Relaxed crystal structures

LiCo2O4 (P2/m), relaxed in r2SCAN+U+rVV10:
{"group": "P2/m", "cell": {"a": 4.816, "b": 2.802, "c": 5.025, "beta": 109.87}, "sites": [["Li", "1a", 0, 0, 0], ["Co", "1f", 0, 0.5, 0.5], ["Co", "1g", 0.5, 0, 0.5], ["O", "2m", 0.2324, 0, 0.7047], ["O", "2n", 0.2518, 0.5, 0.2897]]}

LiCoVO4 (Imma), relaxed in r2SCAN+U+rVV10:
{"group": "Imma", "cell": {"a": 5.795, "b": 5.883, "c": 8.165}, "sites": [["Co", "4a", 0, 0, 0], ["Li", "4d", 0.25, 0.25, 0.75], ["V", "4e", 0, 0.25, 0.3757], ["O", "8h", 0, 0.0145, 0.255], ["O", "8i", 0.2477, 0.25, 0.4993]]}

CoTiO3 (R-3), relaxed in r2SCAN+U+rVV10:
{"group": "R-3", "cell": {"a": 5.07, "c": 13.836}, "sites": [["Co", "6c", 0, 0, 0.3569], ["Ti", "6c", 0, 0, 0.1453], ["O", "18f", 0.3147, 0.0199, 0.2461]]}

CoReO4 (Cmmm), relaxed in r2SCAN+U+rVV10:
{"group": "Cmmm", "cell": {"a": 6.536, "b": 6.39, "c": 3.07}, "sites": [["Co", "2a", 0, 0, 0], ["Re", "2c", 0.5, 0, 0.5], ["O", "4g", 0.3096, 0, 0], ["O", "4j", 0, 0.2148, 0.5]]}

CoTcO4 (Cmmm), relaxed in r2SCAN+U+rVV10:
{"group": "Cmmm", "cell": {"a": 6.612, "b": 6.306, "c": 5.721}, "sites": [["Co", "2a", 0, 0, 0], ["Co", "2d", 0, 0, 0.5], ["Tc", "4l", 0, 0.5, 0.2304], ["O", "4g", 0.2808, 0, 0], ["O", "4h", 0.3158, 0, 0.5], ["O", "8n", 0, 0.2057, 0.2344]]}

CoReO4 (Cmmm), relaxed in r2SCAN+U+rVV10:
{"group": "Cmmm", "cell": {"a": 6.812, "b": 6.495, "c": 5.746}, "sites": [["Co", "2a", 0, 0, 0], ["Co", "2d", 0, 0, 0.5], ["Re", "4l", 0, 0.5, 0.2315], ["O", "4g", 0.2873, 0, 0], ["O", "4h", 0.3161, 0, 0.5], ["O", "8n", 0, 0.22, 0.2459]]}
